Relaxed structures from a DFT study of Ta on Hf's site in HfO2 (Pca21)

They can include metastable forms and reference structures, such as a clean host or a free molecule. Learned potentials proposed many of the starting structures, and made any amorphous part.

A periodic cell (Hf47O96Ta, charge -5), relaxed in HSE06:
144
Lattice="-5.2461 -10.0602 5.0588 -5.2461 5.0301 -10.1176 5.2461 -5.0301 -10.1176" pbc="T T T"
Hf -0.192 -1.088 -17.747
O -1.323 -4.755 -16.465
O -1.406 0.182 -16.43
O -0.678 -2.132 -15.831
Hf 0.154 -3.872 -15.158
Hf -2.435 -1.163 -15.15
Hf -2.697 -6.512 -14.911
Ta -4.839 -8.401 -14.812
O -3.802 -5.09 -13.866
O -1.177 -4.819 -13.852
O -3.839 -0.182 -13.889
O -1.198 0.234 -13.924
O -4.526 -2.822 -13.345
O 0.714 -2.844 -13.305
O -1.931 -2.135 -13.345
O -1.95 -7.08 -13.035
Hf -2.819 -8.885 -12.666
O -4.789 -8.241 -12.702
Hf -5.376 -6.29 -12.652
Hf -0.165 -1.138 -12.668
Hf -0.135 -6.151 -12.599
Hf -2.751 -3.846 -12.623
Hf 2.517 -3.773 -12.577
Hf -2.815 1.206 -12.637
O 3.647 -5.091 -11.527
O -3.965 -10.345 -11.386
O -1.341 -9.862 -11.406
O -3.977 -5.245 -11.369
O -4.058 -0.182 -11.361
O -1.473 0.188 -11.394
O 1.156 -5.162 -11.331
O -1.397 -4.799 -11.326
O -3.331 -2.855 -10.813
O -5.929 -2.169 -10.842
O -0.704 -2.133 -10.82
O -3.331 2.174 -10.803
O -3.215 -7.968 -10.685
O -0.631 -7.146 -10.718
O 1.929 -2.867 -10.723
O -5.879 -7.12 -10.625
Hf -2.423 -11.233 -10.164
Hf -5.011 -8.879 -10.171
Hf 0.188 -8.896 -10.103
Hf -2.43 -6.222 -10.097
Hf 2.768 -6.184 -10.091
Hf -5.075 -3.884 -10.13
Hf 0.147 -3.83 -10.085
Hf -2.477 -1.154 -10.115
Hf -5.086 1.177 -10.082
O -3.811 -10.258 -8.892
O -3.836 -5.214 -8.85
O -6.461 -4.855 -8.884
O 3.924 -4.753 -8.873
O -6.456 0.16 -8.861
O -1.229 0.202 -8.884
O -1.171 -9.89 -8.846
O 1.353 -5.246 -8.825
O -1.24 -4.839 -8.819
O -3.84 -0.187 -8.825
O -1.899 -12.231 -8.427
O -7.12 -2.208 -8.377
O -4.527 -7.903 -8.286
O 0.723 -7.89 -8.297
O -7.214 -7.16 -8.257
O 3.338 -7.192 -8.279
O -4.547 -2.863 -8.276
O -1.919 -2.174 -8.324
O -4.571 2.166 -8.267
O -1.924 -7.203 -8.241
O 0.669 -2.91 -8.243
Hf -8.1 -3.884 -7.672
Hf -0.154 -1.164 -7.659
Hf -0.079 -11.319 -7.588
Hf -2.778 -8.958 -7.556
Hf -5.428 -6.232 -7.61
Hf -0.178 -6.223 -7.584
Hf -2.812 -3.851 -7.582
Hf -2.815 1.207 -7.584
Hf 2.484 -8.904 -7.53
Hf 2.427 -3.889 -7.541
Hf -5.481 -1.17 -7.524
O -4.154 -10.123 -6.443
O -9.228 -5.224 -6.4
O -6.662 -4.786 -6.361
O -1.401 0.166 -6.379
O 1.169 -10.157 -6.34
O -1.4 -10.018 -6.288
O -4.044 -5.225 -6.333
O 1.198 -5.215 -6.301
O -1.423 -4.841 -6.303
O -8.808 -2.621 -6.252
O -4.018 -0.229 -6.291
O -0.808 -12.616 -6.183
O -3.302 -7.897 -5.767
O 1.927 -7.851 -5.76
O -5.964 -7.176 -5.792
O -0.7 -7.217 -5.772
O -3.349 -2.852 -5.772
O -0.693 -2.165 -5.805
O -3.313 2.129 -5.764
O -6.062 -2.191 -5.719
O 1.932 -2.931 -5.637
Hf -5.079 -8.898 -5.096
Hf -2.453 -6.215 -5.058
Hf -7.764 -6.11 -5.099
Hf -5.104 -3.848 -5.081
Hf -2.439 -1.15 -5.05
Hf 0.185 -8.898 -5.035
Hf 0.15 -3.833 -5.024
Hf -2.035 -11.522 -4.883
O -3.848 -10.295 -3.886
O -1.203 -9.85 -3.776
O -9.189 -5.268 -3.809
O -3.839 -5.209 -3.809
O -6.461 -4.859 -3.826
O -1.221 -4.863 -3.788
O -3.784 -0.159 -3.752
O -1.168 0.192 -3.843
O -4.533 -7.902 -3.291
O -7.192 -7.182 -3.266
O -1.915 -7.213 -3.268
O -1.913 -2.223 -3.314
O -4.583 -2.851 -3.248
O 0.653 -2.881 -3.189
O -2.101 -12.083 -2.8
Hf -2.782 -8.962 -2.621
Hf -5.419 -6.214 -2.567
Hf -0.176 -6.205 -2.519
Hf -2.805 -3.852 -2.533
Hf -0.181 -1.137 -2.478
O -4.005 -10.285 -1.342
O -1.362 -9.838 -1.285
O -4.03 -5.24 -1.277
O -1.436 -4.852 -1.266
O -3.302 -7.916 -0.836
O -5.965 -7.239 -0.83
O -3.329 -2.851 -0.756
O -0.706 -2.198 -0.679
Hf -2.418 -11.245 -0.058
Hf -5.065 -8.92 -0.107
Hf -2.46 -6.252 -0.017
O -3.85 -10.271 1.174
O -3.779 -5.199 1.253
O -4.487 -7.84 1.515

A periodic cell (Hf47O96Ta, charge -3), relaxed in HSE06:
144
Lattice="-5.2461 -10.0602 5.0588 -5.2461 5.0301 -10.1176 5.2461 -5.0301 -10.1176" pbc="T T T"
Hf -0.17 -1.128 -17.737
O -1.351 -4.782 -16.457
O -1.413 0.177 -16.456
O -0.692 -2.148 -15.868
Hf 0.13 -3.885 -15.174
Hf -2.438 -1.161 -15.173
Hf -2.669 -6.474 -14.896
Ta -4.914 -8.4 -14.689
O -1.214 -4.851 -13.872
O -3.833 -0.176 -13.911
O -1.206 0.223 -13.944
O -3.821 -5.102 -13.837
O -1.922 -2.133 -13.353
O 0.678 -2.866 -13.346
O -4.534 -2.828 -13.342
O -1.969 -7.091 -13.029
Hf -5.339 -6.249 -12.665
Hf -0.158 -1.149 -12.677
Hf -2.833 -8.89 -12.609
O -4.809 -8.246 -12.582
Hf -0.144 -6.173 -12.604
Hf 2.461 -3.851 -12.638
Hf -2.751 -3.829 -12.613
Hf -2.797 1.193 -12.64
O 3.721 -4.994 -11.497
O -3.96 -10.366 -11.374
O -1.349 -9.869 -11.389
O -3.979 -5.245 -11.354
O 1.187 -5.187 -11.356
O -4.031 -0.207 -11.38
O -1.398 0.197 -11.406
O -1.384 -4.798 -11.34
O -3.328 -2.859 -10.798
O 1.9 -2.849 -10.832
O -5.946 -2.177 -10.83
O -0.709 -2.143 -10.832
O -3.293 2.097 -10.772
O -5.929 -7.105 -10.669
O -0.632 -7.147 -10.719
O -3.212 -7.98 -10.621
Hf -5.048 -8.864 -10.204
Hf -2.441 -11.245 -10.133
Hf 0.189 -8.892 -10.101
Hf -2.419 -6.207 -10.096
Hf 2.816 -6.19 -10.12
Hf -5.075 -3.875 -10.117
Hf 0.163 -3.835 -10.111
Hf -2.457 -1.15 -10.117
Hf -5.071 1.156 -10.095
O -3.846 -10.259 -8.869
O -1.204 -9.882 -8.857
O -6.476 -4.838 -8.874
O 4.026 -4.799 -8.887
O -6.458 0.152 -8.855
O -1.218 0.197 -8.878
O -3.838 -5.219 -8.843
O 1.407 -5.224 -8.849
O -1.214 -4.83 -8.828
O -3.842 -0.197 -8.832
O -1.928 -12.225 -8.322
O -4.568 -7.912 -8.265
O 0.709 -7.898 -8.276
O -7.206 -7.163 -8.262
O 3.342 -7.203 -8.291
O -4.567 -2.874 -8.269
O 0.718 -2.859 -8.299
O -7.178 -2.196 -8.301
O -1.921 -2.172 -8.316
O -4.553 2.175 -8.29
O -1.924 -7.167 -8.233
Hf -0.152 -11.272 -7.577
Hf -2.802 -8.891 -7.618
Hf -5.428 -6.208 -7.602
Hf -0.158 -6.208 -7.578
Hf -8.111 -3.916 -7.62
Hf -2.809 -3.853 -7.581
Hf 2.466 -3.873 -7.611
Hf -0.175 -1.171 -7.616
Hf -2.814 1.189 -7.581
Hf 2.478 -8.909 -7.531
Hf -5.492 -1.186 -7.514
O -9.128 -5.416 -6.456
O -1.405 0.174 -6.365
O 1.188 -10.253 -6.286
O -4.023 -10.243 -6.345
O -1.41 -9.863 -6.343
O -4.024 -5.235 -6.326
O 1.217 -5.207 -6.32
O -6.629 -4.797 -6.341
O -1.41 -4.826 -6.312
O -4.03 -0.229 -6.304
O -8.794 -2.876 -5.976
O -0.777 -12.297 -5.872
O -3.316 -7.901 -5.768
O 1.921 -7.874 -5.763
O -5.954 -7.178 -5.776
O -0.688 -7.183 -5.751
O -3.358 -2.855 -5.777
O 1.94 -2.863 -5.78
O -0.702 -2.169 -5.802
O -6.076 -2.19 -5.67
O -3.313 2.114 -5.746
Hf -2.423 -11.226 -5.084
Hf -5.075 -8.874 -5.08
Hf -7.737 -6.168 -5.095
Hf -2.447 -6.203 -5.065
Hf -5.093 -3.864 -5.065
Hf -2.451 -1.164 -5.06
Hf 0.181 -8.888 -5.043
Hf 0.175 -3.841 -5.047
O -3.844 -10.261 -3.828
O -1.229 -9.865 -3.824
O -9.134 -5.177 -3.837
O -3.841 -5.214 -3.799
O -6.477 -4.836 -3.817
O -1.213 -4.849 -3.797
O -3.83 -0.197 -3.777
O -1.214 0.195 -3.845
O -1.875 -12.26 -3.287
O -4.548 -7.895 -3.267
O -1.923 -7.195 -3.252
O -1.922 -2.209 -3.299
O -7.189 -7.183 -3.234
O -4.583 -2.868 -3.225
O 0.692 -2.867 -3.237
Hf -2.78 -8.904 -2.564
Hf -5.431 -6.192 -2.545
Hf -0.175 -6.199 -2.525
Hf -2.798 -3.855 -2.525
Hf -0.18 -1.143 -2.494
O -4.019 -10.262 -1.322
O -1.389 -9.862 -1.303
O -4.018 -5.239 -1.26
O -1.415 -4.853 -1.263
O -3.314 -7.906 -0.763
O -5.961 -7.215 -0.765
O -3.317 -2.856 -0.735
O -0.692 -2.207 -0.709
Hf -5.079 -8.901 -0.058
Hf -2.442 -11.223 -0.016
Hf -2.456 -6.229 0.012
O -3.873 -10.24 1.184
O -3.816 -5.209 1.28
O -4.545 -7.871 1.68

A periodic cell (Hf47O96Ta, charge -2, net moment 1 μB), relaxed in HSE06:
144
Lattice="-5.2461 -10.0602 5.0588 -5.2461 5.0301 -10.1176 5.2461 -5.0301 -10.1176" pbc="T T T"
Hf -0.179 -1.187 -17.701
O -1.468 -4.856 -16.437
O -1.413 0.211 -16.442
O -0.71 -2.169 -15.9
Hf -2.467 -6.209 -15.173
Hf 0.176 -3.893 -15.196
Hf -2.485 -1.147 -15.192
O -3.841 -5.223 -13.899
O -1.225 -4.837 -13.916
O -3.858 -0.18 -13.925
O -1.213 0.189 -13.933
O -4.539 -7.892 -13.36
O -1.92 -7.201 -13.37
O -4.548 -2.862 -13.365
O 0.711 -2.875 -13.392
O -1.932 -2.155 -13.372
Hf -0.149 -6.2 -12.676
Hf -2.793 -3.852 -12.651
Hf 2.433 -3.909 -12.696
Hf -0.158 -1.187 -12.679
Hf -2.773 1.168 -12.652
Hf -2.795 -8.886 -12.642
Hf -5.414 -6.203 -12.641
O -4.035 -10.244 -11.39
O -1.412 -9.884 -11.372
O -4.027 -5.219 -11.363
O 1.224 -5.231 -11.403
O -1.402 -4.839 -11.383
O 3.858 -4.814 -11.375
O -4.022 -0.193 -11.407
O -1.374 0.204 -11.411
O 1.925 -2.868 -10.876
O -3.335 -2.849 -10.875
O -0.692 -2.17 -10.899
O -3.322 -7.878 -10.832
O -5.957 -7.199 -10.835
O -0.694 -7.191 -10.83
O -5.934 -2.163 -10.814
O -3.274 2.134 -10.796
Hf -2.459 -1.152 -10.191
Hf -2.444 -11.254 -10.107
Hf -5.069 -8.883 -10.123
Hf 0.157 -8.874 -10.09
Hf -2.437 -6.185 -10.088
Hf 2.819 -6.209 -10.137
Hf 0.182 -3.856 -10.139
Hf -5.033 -3.841 -10.079
Hf -5.056 1.181 -10.117
O -3.835 -10.24 -8.871
O 1.421 -5.218 -8.875
O -3.828 -0.192 -8.897
O -6.463 0.202 -8.851
O -1.226 0.227 -8.879
O -1.214 -9.882 -8.843
O -3.781 -5.175 -8.817
O -6.431 -4.839 -8.847
O -1.169 -4.826 -8.827
O 4.024 -4.837 -8.846
O -1.922 -2.161 -8.505
O 0.765 -2.817 -8.411
O -1.934 -12.218 -8.29
O -4.541 -7.878 -8.313
O 0.679 -7.905 -8.266
O -7.165 -7.186 -8.304
O -1.91 -7.213 -8.316
O 3.313 -7.187 -8.282
O -4.509 -2.847 -8.255
O -7.171 -2.177 -8.313
O -4.525 2.176 -8.31
Hf -0.185 -1.157 -7.698
Hf -0.176 -11.257 -7.579
Hf -2.786 -8.891 -7.594
Hf 2.438 -8.883 -7.585
Hf -5.382 -6.171 -7.575
Hf -8.036 -3.862 -7.578
Hf 2.418 -3.868 -7.579
Hf -5.418 -1.156 -7.591
Hf -2.808 1.134 -7.556
Hf -0.164 -6.186 -7.541
Hf -2.685 -3.741 -7.486
O -4.146 -0.07 -6.441
O 1.193 -10.253 -6.314
O -4.031 -10.249 -6.349
O -1.425 -9.884 -6.317
O -9.253 -5.23 -6.339
O -4.043 -5.178 -6.3
O 1.217 -5.193 -6.342
O -1.456 -4.948 -6.302
O -6.65 -4.834 -6.319
O -0.914 -2.468 -6.298
O -1.372 0.064 -6.3
O -0.691 -12.226 -5.75
O -3.335 -7.881 -5.801
O 1.907 -7.887 -5.77
O -5.934 -7.177 -5.774
O -0.718 -7.228 -5.752
O -8.582 -2.863 -5.783
O -5.953 -2.16 -5.769
O -3.314 2.17 -5.772
O 1.853 -2.817 -5.737
O -3.304 -2.843 -5.648
Hf 0.166 -13.947 -5.068
Hf -2.456 -11.267 -5.062
Hf -5.067 -8.876 -5.085
Hf 0.162 -8.894 -5.053
Hf -7.702 -6.21 -5.052
Hf -2.475 -6.206 -5.038
Hf -5.077 -3.838 -5.034
Hf 0.075 -3.644 -4.932
Ta -2.056 -1.404 -4.885
O -3.838 -0.251 -3.854
O -3.828 -10.224 -3.838
O -1.215 -9.875 -3.788
O -9.089 -5.214 -3.801
O -3.867 -5.245 -3.773
O -6.478 -4.845 -3.789
O -1.265 -4.808 -3.757
O -1.264 0.27 -3.764
O -4.536 -7.895 -3.257
O -1.917 -12.223 -3.225
O -7.172 -7.199 -3.225
O -1.916 -7.198 -3.226
O -4.591 -2.921 -3.176
O 0.695 -2.94 -3.059
O -2.077 -2.053 -2.91
Hf -0.189 -1.185 -2.572
Hf -2.79 -8.894 -2.528
Hf -5.435 -6.22 -2.525
Hf -0.168 -6.188 -2.539
Hf -2.835 -3.885 -2.47
O -4.029 -10.282 -1.309
O -1.396 -9.858 -1.259
O -4.042 -5.234 -1.244
O -1.405 -4.85 -1.247
O -3.328 -7.91 -0.719
O -5.95 -7.24 -0.72
O -3.322 -2.91 -0.618
O -0.667 -2.144 -0.636
Hf -2.437 -11.22 -0.002
Hf -5.075 -8.946 -0.005
Hf -2.451 -6.218 0.014
O -3.807 -10.228 1.248
O -3.842 -5.234 1.279
O -4.547 -7.903 1.813

A periodic cell (Hf47O96Ta, charge -1, net moment 2 μB), relaxed in HSE06:
144
Lattice="-5.2461 -10.0602 5.0588 -5.2461 5.0301 -10.1176 5.2461 -5.0301 -10.1176" pbc="T T T"
Hf -0.18 -1.156 -17.717
O -1.409 -4.841 -16.441
O -1.408 0.192 -16.43
O -0.705 -2.166 -15.888
Hf -2.46 -6.205 -15.176
Hf 0.171 -3.853 -15.172
Hf -2.449 -1.171 -15.168
O -3.837 -5.217 -13.912
O -1.213 -4.836 -13.907
O -3.836 -0.185 -13.906
O -1.212 0.189 -13.904
O -4.523 -7.889 -13.372
O -1.915 -7.203 -13.369
O -4.54 -2.859 -13.361
O 0.703 -2.862 -13.362
O -1.921 -2.167 -13.357
Hf -2.809 -8.894 -12.652
Hf -5.416 -6.215 -12.646
Hf -0.173 -6.206 -12.645
Hf -2.795 -3.858 -12.643
Hf 2.461 -3.863 -12.638
Hf -0.167 -1.175 -12.64
Hf -2.798 1.179 -12.632
O -4.036 -10.249 -11.368
O -1.41 -9.868 -11.381
O -4.033 -5.22 -11.382
O 1.209 -5.22 -11.383
O 3.829 -4.867 -11.399
O -1.412 -4.844 -11.381
O -4.034 -0.197 -11.379
O -1.406 0.185 -11.382
O -3.329 -7.892 -10.835
O -5.947 -7.195 -10.826
O -0.706 -7.198 -10.83
O -3.326 -2.866 -10.83
O 1.909 -2.87 -10.831
O -5.948 -2.172 -10.838
O -0.706 -2.171 -10.833
O -3.312 2.139 -10.805
Hf -2.449 -11.232 -10.113
Hf -5.076 -8.887 -10.108
Hf 0.172 -8.89 -10.105
Hf -2.454 -6.208 -10.114
Hf 2.806 -6.19 -10.112
Hf -5.082 -3.861 -10.113
Hf 0.168 -3.862 -10.116
Hf -2.453 -1.174 -10.114
Hf -5.075 1.172 -10.105
O -3.84 -5.222 -8.852
O 1.386 -5.23 -8.854
O -6.463 -4.849 -8.855
O -1.224 -4.839 -8.851
O -6.457 0.181 -8.851
O -1.216 0.188 -8.857
O -3.835 -10.249 -8.848
O -1.21 -9.88 -8.843
O 3.974 -4.822 -8.832
O -3.836 -0.2 -8.848
O -1.922 -12.235 -8.31
O -4.54 -7.89 -8.301
O 0.701 -7.889 -8.298
O -7.167 -7.198 -8.298
O -1.919 -7.199 -8.304
O 3.331 -7.205 -8.311
O -4.537 -2.866 -8.302
O 0.704 -2.864 -8.307
O -7.146 -2.181 -8.317
O -1.916 -2.17 -8.306
O -4.557 2.15 -8.287
Hf -0.174 -11.262 -7.551
Hf -2.79 -8.891 -7.581
Hf 2.453 -8.885 -7.584
Hf -5.419 -6.198 -7.583
Hf -0.171 -6.199 -7.584
Hf -2.792 -3.858 -7.586
Hf 2.452 -3.864 -7.591
Hf -8.07 -3.848 -7.567
Hf -5.416 -1.177 -7.582
Hf -0.168 -1.172 -7.592
Hf -2.8 1.177 -7.585
O -4.029 -10.249 -6.325
O 1.212 -10.227 -6.325
O -1.41 -9.853 -6.314
O -9.203 -5.293 -6.32
O -4.022 -5.221 -6.323
O 1.216 -5.215 -6.32
O -6.63 -4.823 -6.324
O -1.405 -4.836 -6.321
O -4.029 -0.189 -6.32
O -1.407 0.186 -6.331
O -0.724 -12.211 -5.777
O -3.327 -7.888 -5.774
O 1.919 -7.883 -5.771
O -5.951 -7.197 -5.778
O -0.703 -7.191 -5.772
O -3.324 -2.861 -5.776
O 1.922 -2.862 -5.761
O -8.563 -2.82 -5.834
O -5.938 -2.158 -5.767
O -0.7 -2.167 -5.779
O -3.325 2.167 -5.77
Hf -2.431 -11.255 -5.055
Hf -5.073 -8.888 -5.057
Hf 0.168 -8.884 -5.056
Hf -7.698 -6.194 -5.058
Hf -2.451 -6.199 -5.054
Hf -5.075 -3.854 -5.059
Hf -2.447 -1.171 -5.054
Ta 0.215 -13.953 -5.036
Hf 0.176 -3.848 -5.046
O -3.843 -10.248 -3.798
O -1.209 -9.871 -3.789
O -9.104 -5.283 -3.751
O -3.838 -5.215 -3.792
O -6.47 -4.84 -3.797
O -1.214 -4.841 -3.791
O -3.835 -0.191 -3.792
O -1.213 0.197 -3.802
O -4.54 -7.888 -3.253
O -1.916 -7.202 -3.253
O -1.913 -2.172 -3.254
O -1.93 -12.212 -3.219
O -7.162 -7.203 -3.239
O -4.541 -2.861 -3.244
O 0.704 -2.858 -3.232
Hf -2.791 -8.894 -2.536
Hf -5.421 -6.203 -2.527
Hf -0.174 -6.204 -2.523
Hf -2.793 -3.849 -2.517
Hf -0.168 -1.151 -2.506
O -4.026 -10.253 -1.27
O -1.407 -9.869 -1.263
O -4.038 -5.219 -1.262
O -1.415 -4.851 -1.261
O -3.325 -7.89 -0.743
O -5.956 -7.199 -0.73
O -3.331 -2.857 -0.716
O -0.706 -2.186 -0.72
Hf -2.453 -11.229 0.007
Hf -5.072 -8.884 -0.011
Hf -2.458 -6.212 0.012
O -3.852 -10.241 1.26
O -3.824 -5.204 1.265
O -4.522 -7.854 1.742

A periodic cell (Hf47O96Ta, net moment 1 μB), relaxed in HSE06:
144
Lattice="-5.2461 -10.0602 5.0588 -5.2461 5.0301 -10.1176 5.2461 -5.0301 -10.1176" pbc="T T T"
Hf -0.175 -1.163 -17.713
O -1.41 -4.843 -16.438
O -1.408 0.187 -16.444
O -0.705 -2.167 -15.902
Hf -2.454 -6.206 -15.166
Hf 0.169 -3.854 -15.172
Hf -2.452 -1.175 -15.174
O -3.836 -5.218 -13.908
O -1.216 -4.845 -13.913
O -3.838 -0.189 -13.91
O -1.214 0.187 -13.914
O -4.546 -7.893 -13.395
O -1.919 -7.194 -13.355
O -4.541 -2.861 -13.364
O 0.704 -2.86 -13.365
O -1.917 -2.171 -13.367
Hf -2.792 -8.885 -12.647
Hf -5.415 -6.207 -12.643
Hf -0.166 -6.202 -12.641
Hf -2.794 -3.855 -12.641
Hf 2.458 -3.853 -12.642
Hf -0.17 -1.174 -12.643
Hf -2.794 1.174 -12.644
O -4.029 -10.25 -11.392
O -1.408 -9.866 -11.382
O -4.031 -5.218 -11.381
O 1.224 -5.22 -11.383
O -1.405 -4.84 -11.381
O 3.854 -4.817 -11.379
O -4.032 -0.189 -11.381
O -1.407 0.188 -11.384
O -3.334 -7.886 -10.85
O -5.95 -7.199 -10.832
O -0.703 -7.196 -10.83
O -3.329 -2.86 -10.834
O 1.908 -2.862 -10.834
O -5.951 -2.167 -10.828
O -0.708 -2.168 -10.834
O -3.324 2.164 -10.833
Hf -2.45 -11.233 -10.118
Hf -5.074 -8.889 -10.115
Hf 0.174 -8.884 -10.108
Hf -2.451 -6.204 -10.114
Hf 2.806 -6.189 -10.119
Hf -5.077 -3.857 -10.112
Hf 0.17 -3.857 -10.113
Hf -2.453 -1.172 -10.113
Hf -5.076 1.174 -10.113
O -3.835 -10.248 -8.858
O -3.838 -5.219 -8.852
O 1.409 -5.218 -8.853
O -6.464 -4.841 -8.852
O -1.217 -4.842 -8.851
O 4.03 -4.804 -8.861
O -3.84 -0.186 -8.851
O -1.217 0.191 -8.853
O -1.211 -9.877 -8.849
O -6.46 0.191 -8.849
O -1.918 -12.231 -8.313
O -4.536 -7.894 -8.308
O 0.706 -7.892 -8.297
O -7.162 -7.199 -8.303
O -1.917 -7.204 -8.308
O 3.329 -7.188 -8.309
O -4.543 -2.862 -8.302
O 0.702 -2.861 -8.304
O -7.169 -2.167 -8.292
O -1.92 -2.167 -8.304
O -4.541 2.177 -8.308
Hf -0.174 -11.247 -7.578
Hf -2.79 -8.892 -7.582
Hf 2.455 -8.884 -7.584
Hf -5.413 -6.204 -7.587
Hf -0.17 -6.203 -7.583
Hf -8.047 -3.863 -7.58
Hf -2.793 -3.856 -7.583
Hf 2.45 -3.853 -7.582
Hf -5.419 -1.174 -7.581
Hf -0.172 -1.172 -7.584
Hf -2.796 1.176 -7.584
O -4.029 -10.251 -6.327
O 1.218 -10.268 -6.317
O -1.403 -9.89 -6.318
O -9.254 -5.223 -6.316
O -4.026 -5.222 -6.322
O 1.215 -5.22 -6.321
O -6.643 -4.843 -6.326
O -1.407 -4.842 -6.321
O -4.033 -0.188 -6.322
O -1.409 0.19 -6.324
O -0.724 -12.28 -5.771
O -3.324 -7.895 -5.775
O 1.919 -7.897 -5.774
O -5.947 -7.201 -5.777
O -0.706 -7.205 -5.777
O -3.33 -2.86 -5.774
O 1.918 -2.863 -5.769
O -5.96 -2.173 -5.772
O -0.706 -2.169 -5.775
O -3.328 2.169 -5.775
O -8.58 -2.902 -5.742
Hf -5.072 -8.891 -5.056
Hf 0.172 -8.891 -5.053
Hf -7.691 -6.207 -5.06
Hf -2.451 -6.205 -5.053
Hf -5.073 -3.859 -5.055
Hf 0.171 -3.855 -5.051
Hf -2.451 -1.171 -5.052
Ta 0.199 -13.927 -5.047
Hf -2.447 -11.248 -5.048
O -3.839 -10.25 -3.796
O -1.211 -9.873 -3.791
O -9.098 -5.204 -3.814
O -3.838 -5.217 -3.791
O -6.465 -4.84 -3.795
O -1.215 -4.841 -3.79
O -3.837 -0.186 -3.793
O -1.213 0.189 -3.793
O -1.927 -12.216 -3.227
O -4.542 -7.891 -3.248
O -7.169 -7.191 -3.244
O -1.917 -7.201 -3.245
O -4.541 -2.86 -3.245
O 0.705 -2.858 -3.242
O -1.917 -2.163 -3.24
Hf -2.793 -8.889 -2.527
Hf -5.415 -6.202 -2.525
Hf -0.172 -6.204 -2.522
Hf -2.793 -3.852 -2.519
Hf -0.168 -1.167 -2.517
O -4.03 -10.25 -1.264
O -1.406 -9.87 -1.263
O -4.032 -5.216 -1.26
O -1.41 -4.842 -1.26
O -3.327 -7.891 -0.722
O -5.951 -7.199 -0.723
O -3.326 -2.855 -0.711
O -0.704 -2.168 -0.721
Hf -2.451 -11.233 0.004
Hf -5.075 -8.885 0.002
Hf -2.456 -6.205 0.01
O -3.84 -10.249 1.268
O -3.836 -5.215 1.27
O -4.532 -7.88 1.794
